Relaxed structures from a DFT study of F on O's site in amorphous InGaZnO4

They can include metastable forms and reference structures, such as a clean host or a free molecule. Learned potentials proposed many of the starting structures, and made any amorphous part.

A periodic cell (1 F, 24 Ga, 24 In, 95 O and 24 Zn atoms, charge +1), relaxed in r2SCAN:
168
Lattice="12.8387 0 0 0 12.8387 0 0 0 12.8387" pbc="T T T"
O 3.594 3.149 0.008
O 2.433 6.096 0.158
O 12.598 9.354 0.167
In 12.66 12.545 0.166
In 6.55 12.212 0.314
O 6.702 3.766 0.413
O 9.803 6.536 0.459
O 7.077 10.001 0.507
Zn 3.04 10.588 0.504
Zn 11.42 2.771 0.583
O 9.899 9.7 0.568
In 0.799 7.658 0.712
In 8.469 8.185 0.672
In 1.662 2.408 0.874
Ga 5.248 2.769 0.892
Zn 9.364 11.551 0.876
O 2.728 8.581 0.993
O 5.449 0.986 1.104
O 4.981 6.19 1.099
O 1.479 11.694 1.32
O 4.765 11.188 1.397
O 12.668 1.498 1.52
Zn 8.422 3.595 1.46
Ga 3.432 5.239 1.608
O 11.179 11.942 1.565
Zn 11.581 9.993 1.727
O 10.529 4.004 2.039
Zn 10.891 5.982 1.98
O 7.929 12.279 1.963
O 1.934 4.056 2.137
O 12.743 6.675 2.324
Zn 4.243 12.809 2.257
O 2.667 1.227 2.39
O 4.614 3.67 2.467
In 6.219 9.951 2.472
O 7.622 8.241 2.597
Zn 6.084 6.766 2.698
O 7.558 2.373 2.838
O 7.603 5.269 2.789
Ga 3.1 8.175 2.828
Zn 11.679 0.405 2.977
Ga 1.698 12.484 2.956
O 2.857 6.339 3.072
Ga 8.268 0.735 3.228
O 4.877 8.453 3.163
O 1.698 9.088 3.536
O 11.328 9.366 3.531
O 10.116 1.39 3.61
In 0.801 5.227 3.621
O 10.099 6.735 3.571
In 3.03 2.844 3.673
Ga 10.63 3.203 3.692
In 6.336 3.846 3.701
Zn 9.342 8.489 3.652
Zn 12.816 8.158 3.826
O 3.19 11.905 3.952
O 0.347 12.82 4.089
Ga 8.758 5.712 4.173
O 12.329 3.635 4.296
O 5.401 5.746 4.368
O 6.072 10.572 4.44
O 9.317 4.011 4.74
O 8.166 12.685 4.829
O 4.365 1.923 4.94
O 2.371 4.397 4.857
Ga 3.602 5.816 4.948
Zn 2.26 10.289 4.917
O 0.117 6.67 5.024
Zn 5.067 8.988 5.16
O 9.002 9.545 5.178
Zn 4.155 12.836 5.399
O 3.464 7.554 5.496
In 10.967 10.111 5.525
Zn 9.743 0.673 5.721
Ga 7.078 11.445 5.69
O 6.708 3.766 5.774
O 8.198 6.388 5.802
O 10.991 12.13 5.788
O 0.603 10.367 5.999
In 0.147 12.423 6.205
Ga 8.481 3.324 6.256
O 3.712 10.107 6.319
In 12.473 3.27 6.352
In 6.184 6.065 6.44
O 10.591 2.466 6.49
O 5.801 12.707 6.459
In 4.81 3.04 6.629
O 6.165 8.166 6.554
Zn 8.128 8.651 6.604
O 4.237 5.064 6.733
O 0.541 1.52 6.826
Ga 12.77 6.487 6.787
O 2.617 12.69 6.835
O 8.386 1.562 6.987
O 0.737 4.799 7.152
O 11.402 9 7.221
O 7.443 10.56 7.299
Zn 9.333 6.047 7.385
In 3.035 8.232 7.357
Ga 6.807 0.867 7.643
O 11.239 5.894 7.681
O 0.944 7.743 7.684
Ga 3.16 11.185 7.721
O 3.101 2.719 7.814
Ga 2.023 1.288 7.853
O 8.676 4.237 7.872
Ga 0.206 9.737 7.865
O 5.984 2.428 8.21
Zn 6.158 9.441 8.18
In 2.468 4.637 8.279
O 8.863 7.727 8.266
O 12.564 11.549 8.255
In 9.957 2.275 8.484
O 2.08 9.881 8.499
O 6.245 6.032 8.649
O 3.013 6.548 8.795
O 4.557 8.659 8.918
Zn 10.489 8.746 8.919
O 11.912 3.159 9.071
O 7.111 0.062 9.242
Ga 11.767 5.004 9.212
In 6.979 3.946 9.337
O 3.87 11.717 9.332
Ga 4.746 6.82 9.401
O 10.287 0.459 9.475
O 1.439 0.799 9.543
Ga 1.032 7.56 9.614
Ga 11.369 11.821 9.587
O 0.551 5.764 9.724
O 12.595 8.945 9.729
O 10.005 10.517 9.807
O 7.131 9.331 10.045
O 8.671 2.667 10.11
In 8.077 11.281 10.053
Zn 5.405 12.783 10.072
In 8.039 7.345 10.159
O 2.247 3.675 10.304
Zn 3.415 9.794 10.256
In 0.219 2.186 10.571
O 10.63 5.195 10.632
Ga 2.669 12.686 10.591
O 5.342 3.92 10.675
O 4.044 1.087 10.83
O 7.773 5.334 10.832
O 10.034 8.015 10.867
Ga 3.859 2.929 10.973
O 2.037 8.181 11.063
O 4.574 6.551 11.181
Zn 0.684 9.931 11.272
O 6.11 11.412 11.292
O 12.082 11.377 11.296
In 9.557 1.193 11.391
Zn 9.189 4.135 11.391
O 2.308 11.104 11.478
In 1.248 5.102 11.619
Ga 6.207 9.452 11.748
Zn 10.819 9.74 11.659
O 11.642 1.245 11.81
Ga 10.843 6.628 11.78
O 4.404 9.243 11.908
O 8.592 12.324 12.006
F 1.602 0.884 12.119
O 7.037 7.615 12.081
In 6.076 5.477 12.193
O 12.587 6.471 12.234
O 0.311 3.407 12.346
Ga 3.51 7.615 12.28
O 9.524 2.825 12.78

A periodic cell (1 F, 24 Ga, 24 In, 95 O and 24 Zn atoms, charge +1), relaxed in HSE06:
168
Lattice="12.8387 0 0 0 12.8387 0 0 0 12.8387" pbc="T T T"
O 3.599 3.133 0.003
O 2.441 6.093 0.132
O 12.6 9.331 0.174
In 12.66 12.554 0.175
In 6.543 12.21 0.342
O 6.696 3.766 0.411
O 9.825 6.574 0.465
O 7.064 10.011 0.524
Zn 3.024 10.591 0.513
Zn 11.425 2.777 0.58
O 9.891 9.716 0.572
In 0.798 7.64 0.711
In 8.476 8.2 0.678
In 1.667 2.414 0.869
Ga 5.249 2.765 0.891
Zn 9.371 11.573 0.871
O 2.719 8.567 0.982
O 5.447 0.984 1.107
O 4.992 6.159 1.09
O 1.467 11.71 1.333
Zn 8.417 3.573 1.448
O 4.757 11.185 1.407
O 12.678 1.507 1.514
Ga 3.43 5.246 1.595
O 11.19 11.945 1.564
Zn 11.579 9.996 1.73
O 7.943 12.313 1.948
O 10.532 3.994 2.046
Zn 10.883 5.976 1.989
O 1.945 4.059 2.123
O 12.755 6.662 2.324
Zn 4.237 12.811 2.263
O 2.66 1.244 2.392
O 4.627 3.658 2.469
In 6.198 9.927 2.469
O 7.625 8.239 2.584
Zn 6.087 6.749 2.693
O 7.561 2.374 2.842
O 7.605 5.263 2.811
Ga 3.1 8.168 2.815
Zn 11.683 0.413 2.973
Ga 1.691 12.51 2.962
O 2.862 6.337 3.059
Ga 8.272 0.742 3.232
O 4.873 8.44 3.157
O 1.715 9.08 3.544
O 11.346 9.355 3.539
O 10.119 1.392 3.615
In 0.803 5.22 3.615
O 10.091 6.712 3.583
In 3.043 2.856 3.66
Ga 10.627 3.203 3.7
In 6.339 3.845 3.694
Zn 9.343 8.466 3.653
Zn 12.835 8.144 3.835
O 3.18 11.929 3.953
O 0.343 12.831 4.096
Ga 8.758 5.692 4.193
O 12.326 3.638 4.3
O 5.397 5.737 4.366
O 6.075 10.556 4.423
O 9.32 3.994 4.76
O 2.367 4.4 4.83
O 8.162 12.682 4.821
Ga 3.601 5.812 4.941
Zn 2.26 10.3 4.918
O 4.338 1.938 4.95
O 0.127 6.647 5.028
Zn 5.064 8.979 5.166
O 9.025 9.51 5.181
Zn 4.132 0.022 5.42
O 3.466 7.54 5.509
In 10.961 10.107 5.517
Zn 9.743 0.665 5.721
Ga 7.054 11.453 5.674
O 6.697 3.748 5.755
O 8.187 6.357 5.816
O 10.989 12.116 5.785
O 0.616 10.396 6.013
In 0.126 12.428 6.209
In 12.485 3.247 6.336
Ga 8.455 3.323 6.263
O 3.707 10.097 6.327
In 6.169 6.058 6.429
O 5.809 12.727 6.443
O 10.618 2.448 6.51
In 4.81 3.037 6.628
O 6.164 8.146 6.552
Zn 8.115 8.654 6.603
O 4.228 5.044 6.708
O 0.559 1.51 6.82
Ga 12.784 6.458 6.789
O 2.637 12.691 6.865
O 8.395 1.564 6.985
O 0.73 4.767 7.167
O 11.401 9.042 7.226
O 7.417 10.545 7.259
Zn 9.328 6.048 7.402
In 3.026 8.222 7.357
Ga 6.816 0.866 7.641
O 11.245 5.895 7.681
O 0.938 7.732 7.679
Ga 3.15 11.17 7.726
O 3.105 2.715 7.812
Ga 2.028 1.287 7.863
O 8.673 4.229 7.872
Ga 0.201 9.759 7.868
O 6.001 2.435 8.191
Zn 6.157 9.432 8.181
In 2.477 4.628 8.266
O 8.855 7.727 8.29
O 12.559 11.566 8.269
In 9.959 2.283 8.48
O 2.073 9.866 8.493
O 6.205 5.98 8.612
O 3.019 6.53 8.771
O 4.553 8.642 8.907
Zn 10.476 8.778 8.912
O 11.895 3.168 9.109
O 7.095 0.027 9.223
Ga 11.767 5.012 9.215
In 6.97 3.956 9.327
O 3.855 11.699 9.34
Ga 4.744 6.805 9.384
O 10.315 0.49 9.492
O 1.439 0.821 9.556
Ga 1.016 7.572 9.602
Ga 11.364 11.83 9.601
O 0.54 5.781 9.73
O 12.595 8.96 9.726
O 9.989 10.544 9.819
O 8.669 2.671 10.098
O 7.133 9.35 10.059
In 8.07 11.298 10.103
Zn 5.396 12.762 10.078
In 8.07 7.378 10.195
O 2.281 3.71 10.293
Zn 3.412 9.787 10.254
In 0.191 2.173 10.574
O 10.623 5.228 10.625
Ga 2.663 12.687 10.595
O 5.36 3.903 10.685
O 4.036 1.089 10.81
O 7.758 5.361 10.815
O 10.051 8.03 10.877
Ga 3.864 2.93 10.97
O 2.045 8.18 11.037
O 4.596 6.562 11.17
Zn 0.681 9.933 11.278
O 6.123 11.426 11.321
O 12.08 11.385 11.309
In 9.561 1.217 11.388
Zn 9.185 4.152 11.356
O 2.304 11.107 11.482
In 1.256 5.099 11.6
Zn 10.824 9.751 11.669
O 11.639 1.245 11.826
Ga 10.859 6.64 11.786
Ga 6.208 9.455 11.762
O 4.409 9.236 11.902
O 8.599 12.357 12.003
F 1.607 0.877 12.131
O 7.059 7.636 12.091
In 6.071 5.464 12.179
O 12.598 6.454 12.239
O 0.336 3.4 12.323
Ga 3.501 7.615 12.251
O 9.533 2.851 12.758

A periodic cell (1 F, 24 Ga, 24 In, 95 O and 24 Zn atoms, charge -1), relaxed in r2SCAN:
168
Lattice="12.8387 0 0 0 12.8387 0 0 0 12.8387" pbc="T T T"
O 2.461 6.114 0.19
O 12.478 9.342 0.178
In 12.623 12.592 0.177
O 6.677 3.637 0.486
O 9.84 6.673 0.543
O 5.378 0.948 0.587
Zn 11.469 2.836 0.589
O 9.782 9.873 0.633
Zn 2.914 10.757 0.563
In 0.781 7.704 0.723
O 6.761 10.335 0.663
In 8.494 8.255 0.84
In 1.677 2.394 0.888
Ga 5.14 2.717 0.857
Zn 9.432 11.781 0.873
O 2.69 8.628 0.996
O 4.994 6.168 1.157
Zn 8.166 2.533 1.284
O 1.233 11.616 1.405
O 8.143 0.228 1.502
O 12.694 1.531 1.494
O 11.187 12.023 1.631
Zn 4.268 12.519 1.627
Ga 3.426 5.238 1.651
Zn 11.586 10.094 1.773
O 10.914 4.11 1.991
Zn 10.921 6.051 2.033
O 1.952 4.046 2.148
O 2.754 1.149 2.309
O 4.603 3.647 2.448
O 12.769 6.758 2.374
O 7.623 8.541 2.697
In 6.121 10.16 2.682
Zn 6.008 6.923 2.766
Ga 3.029 8.207 2.827
O 7.501 5.605 2.862
Zn 11.782 0.522 3.009
O 7.323 2.261 3.002
O 5.739 12.339 3.022
Ga 1.809 12.427 2.97
O 2.855 6.355 3.101
O 4.809 8.536 3.148
Ga 7.355 0.419 3.194
Ga 10.73 3.338 3.64
In 6.383 4.011 3.604
In 0.846 5.269 3.622
O 10.07 6.936 3.559
O 1.619 9.04 3.588
O 11.261 9.476 3.6
O 10.353 1.564 3.726
In 3.063 2.736 3.663
Zn 9.306 8.713 3.74
Zn 12.71 8.175 3.88
O 3.118 11.695 4.047
O 0.456 0.057 4.107
Ga 8.762 5.876 4.168
O 12.407 3.745 4.336
O 5.361 5.796 4.422
O 9.28 4.124 4.55
O 8.211 12.371 4.562
O 2.412 4.331 4.839
O 6.153 10.257 4.751
Zn 4.68 12.604 4.822
O 4.392 1.787 4.909
Ga 3.593 5.763 5.005
Zn 2.186 10.252 4.979
O 0.081 6.676 5.069
Zn 9.671 0.636 5.308
Zn 4.988 8.823 5.286
O 8.939 9.673 5.392
O 3.432 7.487 5.585
In 10.992 10.183 5.633
O 6.749 3.813 5.711
Ga 7.33 11.191 5.777
O 8.264 6.45 5.871
O 10.97 12.21 5.872
O 0.494 10.321 6.007
Ga 8.587 3.385 6.146
In 0.178 12.451 6.187
In 12.514 3.347 6.347
O 6.026 12.611 6.312
O 3.654 10.016 6.397
In 4.828 2.934 6.547
O 10.535 2.926 6.543
In 6.229 5.936 6.489
O 8.488 1.544 6.747
O 6.175 8.044 6.677
Zn 8.155 8.468 6.683
O 4.249 4.961 6.754
Ga 12.763 6.491 6.836
O 2.338 12.602 6.886
O 0.388 1.563 6.958
O 0.793 4.841 7.186
O 11.377 8.944 7.253
Ga 6.914 0.872 7.484
Zn 9.348 5.99 7.489
In 3.011 8.194 7.45
O 7.502 10.499 7.562
O 0.931 7.734 7.749
Ga 3.082 11.179 7.706
O 3.112 2.631 7.77
O 8.548 4.245 7.845
O 11.253 5.919 7.778
Ga 1.952 1.264 7.858
Ga 0.186 9.715 7.893
O 6.046 2.396 8.115
In 2.548 4.576 8.237
Zn 6.145 9.289 8.249
O 12.55 11.515 8.258
In 9.967 2.303 8.411
O 8.872 7.647 8.396
O 2.042 9.863 8.556
O 6.203 5.931 8.688
O 3.021 6.476 8.848
O 4.518 8.598 8.989
Zn 10.502 8.703 8.973
O 7.159 0.139 9.14
O 11.87 3.196 9.164
In 6.967 3.925 9.34
Ga 11.731 5.022 9.319
O 3.848 11.706 9.301
O 10.341 0.498 9.378
Ga 4.747 6.763 9.465
O 1.408 0.797 9.572
Ga 11.345 11.812 9.555
Ga 0.992 7.557 9.674
O 9.989 10.507 9.734
In 8.019 11.185 9.713
O 0.51 5.778 9.802
O 12.558 8.934 9.77
Zn 5.411 12.804 9.909
O 8.714 2.709 10.092
O 7.105 9.237 10.093
O 2.277 3.691 10.267
In 8.072 7.356 10.332
Zn 3.376 9.798 10.28
In 0.239 2.207 10.569
Ga 2.658 12.671 10.579
O 4.036 1.082 10.707
O 5.373 3.864 10.717
O 10.559 5.258 10.716
Ga 3.856 2.899 10.942
O 7.735 5.351 10.958
O 10.047 8.071 10.951
O 2.019 8.155 11.104
O 6.163 11.398 11.104
In 9.617 1.168 11.281
O 4.635 6.552 11.26
Zn 0.585 9.958 11.297
O 11.98 11.405 11.311
Zn 9.162 4.128 11.48
O 2.218 11.096 11.452
In 1.307 5.112 11.641
Zn 10.68 9.848 11.706
O 11.656 1.28 11.8
Ga 6.197 9.527 11.812
O 8.706 12.249 11.802
Ga 10.866 6.686 11.863
O 4.399 9.261 11.903
F 1.635 0.853 12.143
O 0.361 3.413 12.324
In 6.073 5.41 12.302
O 12.597 6.437 12.306
Ga 3.515 7.646 12.306
O 7.068 7.772 12.262
O 9.515 2.725 12.792
O 3.537 3.163 12.799
In 6.78 12.377 12.83

A periodic cell (1 F, 24 Ga, 24 In, 95 O and 24 Zn atoms, charge -1), relaxed in HSE06:
168
Lattice="12.8387 0 0 0 12.8387 0 0 0 12.8387" pbc="T T T"
O 2.475 6.102 0.158
O 12.494 9.331 0.191
In 12.613 12.607 0.184
O 6.663 3.602 0.463
O 9.865 6.702 0.547
O 5.391 0.929 0.604
Zn 11.464 2.85 0.594
O 9.787 9.891 0.636
Zn 2.892 10.767 0.573
In 0.784 7.692 0.724
O 6.733 10.367 0.678
In 8.522 8.269 0.84
In 1.673 2.401 0.891
Ga 5.134 2.692 0.871
Zn 9.439 11.802 0.873
O 2.687 8.598 0.981
O 5.013 6.117 1.136
Zn 8.153 2.518 1.272
O 1.203 11.636 1.413
O 8.141 0.236 1.515
O 12.691 1.548 1.486
Ga 3.425 5.24 1.635
O 11.188 12.034 1.632
Zn 4.287 12.488 1.641
Zn 11.598 10.11 1.778
O 10.911 4.112 2.007
Zn 10.922 6.052 2.043
O 1.961 4.056 2.136
O 2.728 1.179 2.324
O 12.786 6.75 2.376
O 4.614 3.631 2.452
Zn 6.007 6.895 2.749
O 7.648 8.545 2.677
In 6.131 10.145 2.686
Ga 3.046 8.202 2.808
O 7.498 5.582 2.887
Zn 11.789 0.533 3.008
O 7.32 2.257 3.007
O 5.75 12.328 3.046
Ga 1.803 12.448 2.968
O 2.871 6.354 3.085
O 4.824 8.523 3.131
Ga 7.354 0.418 3.201
In 6.381 3.996 3.615
In 0.852 5.267 3.619
O 10.064 6.916 3.57
O 1.651 9.032 3.589
O 11.287 9.464 3.607
In 3.071 2.751 3.656
Ga 10.733 3.343 3.653
Zn 9.321 8.698 3.746
O 10.373 1.572 3.753
Zn 12.744 8.168 3.888
O 0.452 0.06 4.112
O 3.099 11.726 4.058
Ga 8.76 5.86 4.184
O 12.407 3.759 4.344
O 5.361 5.781 4.42
O 9.289 4.118 4.572
O 8.204 12.374 4.575
O 6.178 10.224 4.743
O 2.41 4.34 4.814
Zn 4.666 12.641 4.814
O 4.381 1.815 4.917
Ga 3.597 5.762 4.997
Zn 2.188 10.263 4.976
O 0.101 6.662 5.077
Zn 9.675 0.621 5.313
Zn 4.989 8.813 5.292
O 8.968 9.651 5.393
O 3.441 7.476 5.596
In 10.997 10.182 5.627
O 6.75 3.811 5.711
Ga 7.304 11.201 5.775
O 8.258 6.434 5.88
O 10.981 12.198 5.87
O 0.496 10.337 6.015
Ga 8.585 3.387 6.161
In 0.177 12.454 6.183
In 12.513 3.333 6.337
O 6.025 12.624 6.304
O 3.646 10.006 6.403
In 6.222 5.926 6.477
In 4.825 2.936 6.554
O 10.543 2.946 6.578
O 4.241 4.944 6.732
O 6.183 8.024 6.672
Zn 8.155 8.461 6.673
O 8.496 1.55 6.754
Ga 12.777 6.466 6.84
O 0.395 1.562 6.947
O 2.326 12.597 6.909
O 0.784 4.811 7.201
O 11.377 8.979 7.262
In 2.996 8.184 7.447
Ga 6.92 0.877 7.476
Zn 9.347 5.994 7.502
O 7.489 10.496 7.543
Ga 3.069 11.167 7.708
O 3.11 2.627 7.769
O 11.259 5.921 7.782
O 0.925 7.723 7.75
Ga 1.946 1.266 7.863
O 8.545 4.245 7.853
Ga 0.178 9.736 7.897
O 6.054 2.4 8.1
In 2.55 4.564 8.226
Zn 6.141 9.26 8.24
O 12.542 11.53 8.275
In 9.969 2.313 8.423
O 8.864 7.647 8.415
O 2.031 9.852 8.546
O 6.168 5.888 8.656
O 3.025 6.454 8.824
O 4.502 8.576 8.967
Zn 10.49 8.725 8.968
O 7.14 0.12 9.121
O 11.856 3.203 9.205
In 6.96 3.929 9.324
Ga 11.727 5.028 9.325
O 3.831 11.696 9.302
O 10.351 0.522 9.391
Ga 4.739 6.749 9.446
O 1.41 0.823 9.583
Ga 11.331 11.822 9.564
Ga 0.975 7.568 9.667
O 9.963 10.531 9.735
In 7.996 11.175 9.681
O 0.496 5.792 9.813
O 12.556 8.947 9.773
Zn 5.4 12.782 9.914
O 8.707 2.717 10.088
O 7.09 9.241 10.069
O 2.296 3.711 10.264
Zn 3.366 9.789 10.277
In 8.085 7.387 10.359
In 0.221 2.201 10.579
Ga 2.648 12.67 10.578
O 4.029 1.075 10.702
O 5.376 3.842 10.706
O 10.553 5.28 10.719
Ga 3.85 2.889 10.943
O 7.711 5.381 10.957
O 10.058 8.083 10.957
O 2.029 8.149 11.076
O 6.196 11.401 11.108
O 4.659 6.557 11.244
In 9.618 1.189 11.282
Zn 0.573 9.967 11.305
O 11.964 11.413 11.322
O 2.207 11.099 11.445
Zn 9.148 4.146 11.462
In 1.306 5.111 11.627
Zn 10.672 9.863 11.711
O 11.652 1.278 11.805
Ga 6.199 9.542 11.817
O 8.707 12.293 11.822
Ga 10.88 6.699 11.865
O 4.408 9.246 11.88
F 1.629 0.854 12.15
O 0.376 3.413 12.312
In 6.035 5.342 12.268
O 12.608 6.436 12.309
Ga 3.511 7.643 12.272
O 7.112 7.847 12.257
O 9.514 2.742 12.781
O 3.543 3.142 12.8
In 6.793 12.382 12.835

A periodic cell (24 Ga, 24 In, 96 O and 24 Zn atoms), relaxed in r2SCAN:
168
Lattice="12.8387 0 0 0 12.8387 0 0 0 12.8387" pbc="T T T"
In 6.813 12.397 0.069
In 12.694 12.7 0.124
O 2.472 6.098 0.16
O 0.108 9.492 0.36
O 6.701 3.61 0.484
O 9.902 6.653 0.519
Zn 2.111 10.339 0.504
Zn 11.464 2.86 0.582
O 9.882 9.868 0.624
O 5.318 0.902 0.686
In 0.844 7.587 0.738
In 1.687 2.377 0.806
Ga 5.164 2.72 0.847
In 8.587 8.228 0.838
O 6.609 10.406 0.75
Zn 9.54 11.814 0.902
O 2.768 8.556 1.014
O 5.014 6.122 1.144
Zn 8.24 2.657 1.343
O 1.397 11.803 1.43
O 12.696 1.591 1.54
O 8.205 0.183 1.556
Ga 3.431 5.21 1.616
O 11.312 12.021 1.599
Zn 11.678 10.096 1.747
O 10.832 4.084 2.009
Zn 10.923 6.011 2.039
O 1.968 4.025 2.14
Zn 4.41 0.229 2.251
O 2.752 1.21 2.394
O 12.772 6.728 2.371
O 4.636 3.612 2.466
Zn 6.015 6.886 2.747
O 7.74 8.546 2.689
In 6.283 10.129 2.779
O 7.525 5.594 2.863
Ga 3.106 8.187 2.863
Zn 11.795 0.552 2.997
O 7.367 2.267 3.01
O 2.881 6.345 3.079
O 5.88 12.325 3.146
Ga 1.799 12.493 3.058
O 4.888 8.538 3.157
Ga 7.504 0.438 3.263
O 1.694 9.095 3.544
In 6.398 4.01 3.618
In 0.844 5.259 3.625
O 10.109 6.901 3.57
O 11.324 9.478 3.578
O 10.339 1.539 3.737
In 3.053 2.822 3.699
Ga 10.727 3.316 3.663
Zn 9.4 8.688 3.757
Zn 12.786 8.201 3.871
O 3.241 11.731 3.935
O 0.435 0.048 4.153
Ga 8.782 5.863 4.181
O 12.398 3.754 4.349
O 5.375 5.8 4.415
O 9.29 4.114 4.59
O 8.291 12.399 4.658
O 6.21 10.257 4.818
O 4.374 1.79 4.915
O 2.402 4.383 4.863
Ga 3.61 5.795 5.01
Zn 2.25 10.274 4.974
Zn 4.658 12.595 5.018
O 0.146 6.708 5.052
Zn 5.019 8.833 5.311
Zn 9.756 0.699 5.421
O 8.986 9.66 5.39
O 3.442 7.535 5.549
In 11.024 10.197 5.616
O 6.753 3.815 5.718
Ga 7.372 11.23 5.827
O 8.274 6.452 5.872
O 10.998 12.207 5.939
O 0.54 10.334 5.988
Ga 8.582 3.368 6.167
In 0.199 12.45 6.245
In 12.507 3.338 6.367
O 3.677 10.068 6.392
O 6.035 12.619 6.383
O 10.552 2.786 6.512
In 4.838 2.964 6.548
In 6.247 5.945 6.489
O 4.26 4.996 6.741
O 6.203 8.048 6.684
Zn 8.181 8.469 6.67
O 8.462 1.551 6.803
Ga 12.784 6.484 6.811
O 2.428 12.61 6.849
O 0.479 1.575 6.892
O 0.81 4.835 7.156
O 11.401 8.938 7.224
In 3.026 8.214 7.435
Zn 9.366 6.001 7.489
Ga 6.898 0.907 7.555
O 7.526 10.518 7.578
O 11.272 5.871 7.726
O 0.952 7.726 7.726
Ga 2.013 1.268 7.843
O 3.148 2.657 7.777
O 8.603 4.24 7.849
Ga 3.094 11.194 7.761
Ga 0.206 9.692 7.864
O 6.045 2.447 8.129
In 2.538 4.583 8.247
Zn 6.153 9.297 8.244
O 12.566 11.492 8.271
In 9.985 2.326 8.439
O 8.886 7.655 8.396
O 2.038 9.853 8.538
O 6.227 5.935 8.684
O 3.036 6.484 8.833
Zn 10.515 8.703 8.945
O 4.521 8.606 8.963
O 7.103 0.167 9.208
O 11.898 3.174 9.173
In 6.99 3.947 9.346
Ga 11.752 5.002 9.292
O 10.286 0.492 9.377
Ga 4.762 6.78 9.44
O 3.81 11.685 9.38
O 1.4 0.779 9.498
Ga 11.331 11.843 9.523
O 0.54 5.755 9.745
Ga 1.033 7.537 9.652
O 12.546 8.878 9.736
O 9.956 10.532 9.666
In 7.981 11.209 9.686
Zn 5.347 12.766 9.968
O 8.713 2.735 10.105
O 7.083 9.272 10.085
O 2.306 3.704 10.275
In 8.053 7.396 10.33
Zn 3.361 9.851 10.304
In 0.283 2.165 10.628
O 5.405 3.853 10.733
O 10.554 5.309 10.657
O 4.027 1.088 10.755
Ga 2.528 12.776 10.763
Ga 3.87 2.904 10.945
O 7.745 5.393 10.979
O 10.013 8.137 10.961
O 2.056 8.128 11.079
O 4.689 6.56 11.239
Zn 0.444 9.956 11.193
O 6.196 11.426 11.179
In 9.575 1.179 11.295
O 11.897 11.405 11.313
Zn 9.192 4.167 11.471
O 2.111 11.06 11.452
In 1.301 5.119 11.598
Zn 10.405 10.037 11.592
O 11.581 1.329 11.812
Ga 10.871 6.732 11.802
Ga 6.19 9.562 11.847
O 4.404 9.262 11.873
O 8.752 12.214 11.855
O 1.522 0.93 12.081
O 12.62 6.546 12.189
O 0.302 3.497 12.336
In 6.064 5.358 12.281
Ga 3.549 7.642 12.252
O 7.117 7.879 12.285
O 9.498 2.767 12.788
O 3.584 3.223 12.812
